Relaxed structures from a DFT study of SiCl3OCH3 adsorbed on Si-terminated TaSi2(10-12)

They can include metastable forms and reference structures, such as a clean host or a free molecule. Learned potentials proposed many of the starting structures, and made any amorphous part.

A slab (CCl3H3OSi61Ta27), relaxed in rev-vdW-DF2 with the first 45 atoms held:
96
Lattice="14.3049 0 0 -4.6427 10.6756 0 0 0 27.5" pbc="T T F"
Si 10.787 1.638 6
Si 6.519 2.264 6.038
Si -0.298 5.197 6
Si 9.74 5.822 6.038
Si 2.923 8.755 6
Si -1.344 9.381 6.038
Si 13.721 0.529 6.488
Si 2.636 4.087 6.488
Si 5.857 7.646 6.488
Ta 8.317 0.564 6.88
Si 4.068 1.101 6.86
Ta 11.538 4.123 6.88
Si 7.289 4.66 6.86
Ta 0.454 7.681 6.88
Si 10.509 8.218 6.86
Ta 0.257 3.004 7.31
Ta 3.478 6.563 7.31
Ta 6.698 10.121 7.31
Ta 1.67 0.107 7.74
Ta 4.891 3.665 7.74
Ta 8.112 7.224 7.74
Si 9.069 3.049 7.759
Si -2.015 6.607 7.759
Si 1.205 10.166 7.759
Si 12.182 1.921 8.132
Si 1.098 5.48 8.132
Si 4.319 9.038 8.132
Si 6.761 2.045 8.581
Si 2.493 2.671 8.62
Si 9.981 5.604 8.581
Si 5.714 6.229 8.62
Si -1.103 9.162 8.581
Si 8.935 9.788 8.62
Si 9.695 0.936 9.069
Si -1.389 4.494 9.069
Si 1.831 8.053 9.069
Si 0.042 1.508 9.442
Si 3.263 5.067 9.442
Si 6.483 8.625 9.442
Ta 4.291 0.971 9.461
Ta 7.512 4.53 9.461
Ta 10.733 8.088 9.461
Ta 10.536 3.411 9.891
Ta -0.548 6.97 9.891
Ta 2.672 10.528 9.891
Ta 11.95 0.515 10.3
Si 5.048 3.443 10.312
Ta 0.866 4.073 10.301
Si 8.267 7 10.312
Ta 4.086 7.631 10.302
Si -2.816 10.558 10.312
Si 8.179 2.326 10.698
Si 11.399 5.882 10.697
Si 0.316 9.443 10.697
Si 12.776 3.08 11.168
Si 1.694 6.643 11.174
Si 4.913 10.201 11.172
Si 2.702 2.459 11.26
Si 5.922 6.019 11.262
Si 9.14 9.577 11.263
Si 5.648 1.361 11.716
Si 8.871 4.918 11.715
Si -2.213 8.474 11.711
Ta 0.287 1.41 12.021
Ta 3.508 4.969 12.024
Ta 6.729 8.529 12.022
Si 10.402 1.926 12.211
Si -0.682 5.488 12.209
Si 2.541 9.044 12.212
Ta 3.325 0.229 12.386
Ta 6.546 3.789 12.388
Ta 9.767 7.346 12.386
Ta 7.914 0.916 12.84
Ta 11.138 4.473 12.838
Ta 0.049 8.033 12.841
Si 12.204 0.279 12.938
Si 1.12 3.83 12.938
Si 4.347 7.387 12.943
Si 4.154 2.668 13.241
Si 7.381 6.229 13.241
Si -3.698 9.783 13.233
Si 12.796 2.671 13.577
Si 8.869 3.317 13.624
Si 1.683 6.209 13.578
Si -2.22 6.873 13.624
Si 4.913 9.773 13.576
Si 1.004 10.432 13.622
H 1.354 2.547 15.809
H 1.365 0.78 16.086
O -0.478 1.763 16.295
C 0.956 1.74 16.437
Cl 8.476 9.493 16.444
Cl 10.93 1.331 16.606
Si 12.821 0.744 17.068
H 1.238 1.912 17.486
Cl 13.119 0.822 19.087

A slab (CCl3H3OSi61Ta27), relaxed in rev-vdW-DF2 with the first 45 atoms held:
96
Lattice="14.3049 0 0 -4.6427 10.6756 0 0 0 27.5" pbc="T T F"
Si 10.787 1.638 6
Si 6.519 2.264 6.038
Si -0.298 5.197 6
Si 9.74 5.822 6.038
Si 2.923 8.755 6
Si -1.344 9.381 6.038
Si 13.721 0.529 6.488
Si 2.636 4.087 6.488
Si 5.857 7.646 6.488
Ta 8.317 0.564 6.88
Si 4.068 1.101 6.86
Ta 11.538 4.123 6.88
Si 7.289 4.66 6.86
Ta 0.454 7.681 6.88
Si 10.509 8.218 6.86
Ta 0.257 3.004 7.31
Ta 3.478 6.563 7.31
Ta 6.698 10.121 7.31
Ta 1.67 0.107 7.74
Ta 4.891 3.665 7.74
Ta 8.112 7.224 7.74
Si 9.069 3.049 7.759
Si -2.015 6.607 7.759
Si 1.205 10.166 7.759
Si 12.182 1.921 8.132
Si 1.098 5.48 8.132
Si 4.319 9.038 8.132
Si 6.761 2.045 8.581
Si 2.493 2.671 8.62
Si 9.981 5.604 8.581
Si 5.714 6.229 8.62
Si -1.103 9.162 8.581
Si 8.935 9.788 8.62
Si 9.695 0.936 9.069
Si -1.389 4.494 9.069
Si 1.831 8.053 9.069
Si 0.042 1.508 9.442
Si 3.263 5.067 9.442
Si 6.483 8.625 9.442
Ta 4.291 0.971 9.461
Ta 7.512 4.53 9.461
Ta 10.733 8.088 9.461
Ta 10.536 3.411 9.891
Ta -0.548 6.97 9.891
Ta 2.672 10.528 9.891
Ta 11.95 0.514 10.301
Si 5.046 3.442 10.312
Ta 0.865 4.073 10.302
Si 8.268 6.999 10.312
Ta 4.086 7.632 10.3
Si -2.816 10.56 10.312
Si 8.178 2.324 10.697
Si 11.4 5.884 10.697
Si 0.316 9.443 10.698
Si 12.778 3.084 11.174
Si 1.693 6.642 11.172
Si 4.913 10.197 11.168
Si 2.702 2.46 11.262
Si 5.919 6.018 11.263
Si 9.143 9.576 11.259
Si 5.65 1.36 11.715
Si 8.871 4.916 11.712
Si -2.216 8.478 11.716
Ta 0.288 1.411 12.024
Ta 3.508 4.97 12.022
Ta 6.728 8.527 12.021
Si 10.402 1.929 12.209
Si -0.68 5.485 12.212
Si 2.538 9.043 12.211
Ta 3.325 0.23 12.388
Ta 6.546 3.788 12.386
Ta 9.766 7.346 12.386
Ta 7.917 0.914 12.838
Ta 11.133 4.474 12.841
Ta 0.05 8.032 12.839
Si 12.205 0.271 12.939
Si 1.127 3.828 12.943
Si 4.341 7.395 12.938
Si 4.159 2.671 13.241
Si 7.385 6.224 13.234
Si -3.71 9.785 13.241
Si 12.766 2.649 13.578
Si 8.865 3.314 13.624
Si 1.691 6.213 13.576
Si -2.217 6.873 13.622
Si 4.929 9.785 13.577
Si 1.005 10.434 13.623
H 7.784 9.533 15.784
H 7.738 7.78 16.138
O 5.926 8.831 16.3
Cl 5.151 5.903 16.444
C 7.359 8.767 16.446
Cl 3.019 8.467 16.599
Si 4.894 7.836 17.069
H 7.645 8.975 17.487
Cl 5.185 7.905 19.089

A slab (CCl3H3OSi61Ta27), relaxed in rev-vdW-DF2 with the first 45 atoms held:
96
Lattice="14.3049 0 0 -4.6427 10.6756 0 0 0 27.5" pbc="T T F"
Si 10.787 1.638 6
Si 6.519 2.264 6.038
Si -0.298 5.197 6
Si 9.74 5.822 6.038
Si 2.923 8.755 6
Si -1.344 9.381 6.038
Si 13.721 0.529 6.488
Si 2.636 4.087 6.488
Si 5.857 7.646 6.488
Ta 8.317 0.564 6.88
Si 4.068 1.101 6.86
Ta 11.538 4.123 6.88
Si 7.289 4.66 6.86
Ta 0.454 7.681 6.88
Si 10.509 8.218 6.86
Ta 0.257 3.004 7.31
Ta 3.478 6.563 7.31
Ta 6.698 10.121 7.31
Ta 1.67 0.107 7.74
Ta 4.891 3.665 7.74
Ta 8.112 7.224 7.74
Si 9.069 3.049 7.759
Si -2.015 6.607 7.759
Si 1.205 10.166 7.759
Si 12.182 1.921 8.132
Si 1.098 5.48 8.132
Si 4.319 9.038 8.132
Si 6.761 2.045 8.581
Si 2.493 2.671 8.62
Si 9.981 5.604 8.581
Si 5.714 6.229 8.62
Si -1.103 9.162 8.581
Si 8.935 9.788 8.62
Si 9.695 0.936 9.069
Si -1.389 4.494 9.069
Si 1.831 8.053 9.069
Si 0.042 1.508 9.442
Si 3.263 5.067 9.442
Si 6.483 8.625 9.442
Ta 4.291 0.971 9.461
Ta 7.512 4.53 9.461
Ta 10.733 8.088 9.461
Ta 10.536 3.411 9.891
Ta -0.548 6.97 9.891
Ta 2.672 10.528 9.891
Ta 11.949 0.514 10.302
Si 5.047 3.441 10.312
Ta 0.865 4.074 10.3
Si 8.268 7.001 10.312
Ta 4.086 7.631 10.301
Si -2.817 10.559 10.312
Si 8.18 2.326 10.697
Si 11.4 5.884 10.698
Si 0.315 9.441 10.697
Si 12.777 3.083 11.172
Si 1.692 6.639 11.169
Si 4.914 10.201 11.174
Si 2.699 2.46 11.263
Si 5.922 6.017 11.259
Si 9.143 9.577 11.262
Si 5.65 1.358 11.712
Si 8.869 4.92 11.716
Si -2.214 8.477 11.715
Ta 0.288 1.411 12.022
Ta 3.508 4.969 12.021
Ta 6.729 8.528 12.024
Si 10.404 1.927 12.212
Si -0.683 5.484 12.211
Si 2.538 9.046 12.209
Ta 3.325 0.229 12.386
Ta 6.545 3.788 12.386
Ta 9.766 7.347 12.388
Ta 7.913 0.916 12.841
Ta 11.134 4.474 12.839
Ta 0.053 8.031 12.838
Si 12.211 0.269 12.943
Si 1.12 3.836 12.938
Si 4.342 7.388 12.939
Si 4.163 2.666 13.234
Si 7.374 6.226 13.241
Si -3.704 9.788 13.241
Si 12.775 2.654 13.576
Si 8.867 3.314 13.621
Si 1.706 6.224 13.578
Si -2.216 6.875 13.623
Si 4.902 9.767 13.578
Si 1.001 10.431 13.624
H 4.558 5.89 15.777
H 4.483 4.144 16.155
O 2.689 5.228 16.304
Cl 1.87 2.311 16.439
C 4.121 5.141 16.45
Cl -0.223 4.906 16.599
Si 1.641 4.246 17.069
H 4.41 5.357 17.489
Cl 1.93 4.305 19.09

A slab (CCl3H3OSi61Ta27), relaxed in rev-vdW-DF2 with the first 45 atoms held:
96
Lattice="14.3049 0 0 -4.6427 10.6756 0 0 0 27.5" pbc="T T F"
Si 10.787 1.638 6
Si 6.519 2.264 6.038
Si -0.298 5.197 6
Si 9.74 5.822 6.038
Si 2.923 8.755 6
Si -1.344 9.381 6.038
Si 13.721 0.529 6.488
Si 2.636 4.087 6.488
Si 5.857 7.646 6.488
Ta 8.317 0.564 6.88
Si 4.068 1.101 6.86
Ta 11.538 4.123 6.88
Si 7.289 4.66 6.86
Ta 0.454 7.681 6.88
Si 10.509 8.218 6.86
Ta 0.257 3.004 7.31
Ta 3.478 6.563 7.31
Ta 6.698 10.121 7.31
Ta 1.67 0.107 7.74
Ta 4.891 3.665 7.74
Ta 8.112 7.224 7.74
Si 9.069 3.049 7.759
Si -2.015 6.607 7.759
Si 1.205 10.166 7.759
Si 12.182 1.921 8.132
Si 1.098 5.48 8.132
Si 4.319 9.038 8.132
Si 6.761 2.045 8.581
Si 2.493 2.671 8.62
Si 9.981 5.604 8.581
Si 5.714 6.229 8.62
Si -1.103 9.162 8.581
Si 8.935 9.788 8.62
Si 9.695 0.936 9.069
Si -1.389 4.494 9.069
Si 1.831 8.053 9.069
Si 0.042 1.508 9.442
Si 3.263 5.067 9.442
Si 6.483 8.625 9.442
Ta 4.291 0.971 9.461
Ta 7.512 4.53 9.461
Ta 10.733 8.088 9.461
Ta 10.536 3.411 9.891
Ta -0.548 6.97 9.891
Ta 2.672 10.528 9.891
Ta 11.949 0.515 10.302
Si 5.047 3.442 10.312
Ta 0.865 4.074 10.303
Si 8.268 7 10.313
Ta 4.086 7.631 10.3
Si -2.817 10.559 10.313
Si 8.179 2.325 10.697
Si 11.4 5.884 10.697
Si 0.314 9.443 10.697
Si 12.777 3.085 11.175
Si 1.692 6.641 11.169
Si 4.914 10.199 11.173
Si 2.701 2.459 11.261
Si 5.92 6.018 11.262
Si 9.143 9.576 11.259
Si 5.65 1.358 11.714
Si 8.872 4.917 11.711
Si -2.214 8.477 11.715
Ta 0.288 1.411 12.023
Ta 3.508 4.97 12.021
Ta 6.729 8.527 12.024
Si 10.403 1.926 12.211
Si -0.684 5.486 12.206
Si 2.539 9.042 12.212
Ta 3.324 0.23 12.388
Ta 6.546 3.788 12.385
Ta 9.767 7.347 12.387
Ta 7.914 0.915 12.84
Ta 11.134 4.474 12.84
Ta 0.053 8.03 12.837
Si 12.211 0.265 12.943
Si 1.122 3.835 12.941
Si 4.34 7.384 12.94
Si 4.163 2.671 13.233
Si 7.384 6.226 13.235
Si -3.707 9.786 13.238
Si 12.759 2.641 13.577
Si 8.864 3.316 13.622
Si 1.694 6.216 13.578
Si -2.214 6.873 13.623
Si 4.906 9.767 13.575
Si 1.002 10.431 13.622
H 1.914 3.609 15.933
H 3.681 3.692 16.23
O 2.612 5.494 16.345
C 2.697 4.07 16.55
Cl 5.525 6.319 16.501
Cl 2.93 8.42 16.57
Si 3.582 6.567 17.093
H 2.524 3.825 17.608
Cl 3.49 6.33 19.12

A slab (CCl3H3OSi61Ta27), relaxed in rev-vdW-DF2 with the first 45 atoms held:
96
Lattice="14.3049 0 0 -4.6427 10.6756 0 0 0 27.5" pbc="T T F"
Si 10.787 1.638 6
Si 6.519 2.264 6.038
Si -0.298 5.197 6
Si 9.74 5.822 6.038
Si 2.923 8.755 6
Si -1.344 9.381 6.038
Si 13.721 0.529 6.488
Si 2.636 4.087 6.488
Si 5.857 7.646 6.488
Ta 8.317 0.564 6.88
Si 4.068 1.101 6.86
Ta 11.538 4.123 6.88
Si 7.289 4.66 6.86
Ta 0.454 7.681 6.88
Si 10.509 8.218 6.86
Ta 0.257 3.004 7.31
Ta 3.478 6.563 7.31
Ta 6.698 10.121 7.31
Ta 1.67 0.107 7.74
Ta 4.891 3.665 7.74
Ta 8.112 7.224 7.74
Si 9.069 3.049 7.759
Si -2.015 6.607 7.759
Si 1.205 10.166 7.759
Si 12.182 1.921 8.132
Si 1.098 5.48 8.132
Si 4.319 9.038 8.132
Si 6.761 2.045 8.581
Si 2.493 2.671 8.62
Si 9.981 5.604 8.581
Si 5.714 6.229 8.62
Si -1.103 9.162 8.581
Si 8.935 9.788 8.62
Si 9.695 0.936 9.069
Si -1.389 4.494 9.069
Si 1.831 8.053 9.069
Si 0.042 1.508 9.442
Si 3.263 5.067 9.442
Si 6.483 8.625 9.442
Ta 4.291 0.971 9.461
Ta 7.512 4.53 9.461
Ta 10.733 8.088 9.461
Ta 10.536 3.411 9.891
Ta -0.548 6.97 9.891
Ta 2.672 10.528 9.891
Ta 11.949 0.515 10.299
Si 5.047 3.442 10.312
Ta 0.865 4.074 10.301
Si 8.267 7 10.312
Ta 4.086 7.631 10.302
Si -2.817 10.558 10.313
Si 8.178 2.325 10.698
Si 11.399 5.884 10.697
Si 0.316 9.443 10.698
Si 12.778 3.083 11.17
Si 1.693 6.643 11.175
Si 4.913 10.2 11.174
Si 2.702 2.459 11.258
Si 5.922 6.017 11.26
Si 9.142 9.577 11.259
Si 5.648 1.36 11.716
Si 8.869 4.918 11.714
Si -2.213 8.476 11.71
Ta 0.287 1.411 12.02
Ta 3.509 4.969 12.024
Ta 6.729 8.528 12.021
Si 10.404 1.926 12.213
Si -0.682 5.486 12.212
Si 2.541 9.043 12.212
Ta 3.323 0.23 12.389
Ta 6.545 3.788 12.387
Ta 9.766 7.348 12.387
Ta 7.914 0.915 12.841
Ta 11.134 4.475 12.84
Ta 0.049 8.032 12.841
Si 12.21 0.264 12.937
Si 1.127 3.824 12.941
Si 4.35 7.385 12.945
Si 4.153 2.667 13.241
Si 7.377 6.226 13.238
Si -3.703 9.783 13.239
Si 12.763 2.647 13.567
Si 8.866 3.316 13.623
Si 1.68 6.204 13.577
Si -2.222 6.877 13.623
Si 4.912 9.771 13.579
Si 1.004 10.431 13.622
H 1.548 1.444 15.727
O -0.039 0.248 16.224
H 0.124 2.337 16.355
Cl 7.731 8.673 16.363
C 0.741 1.431 16.472
Cl 11.419 1.173 16.724
Si 8.29 10.503 17.047
H 1.17 1.402 17.485
Cl 8.658 10.433 19.057
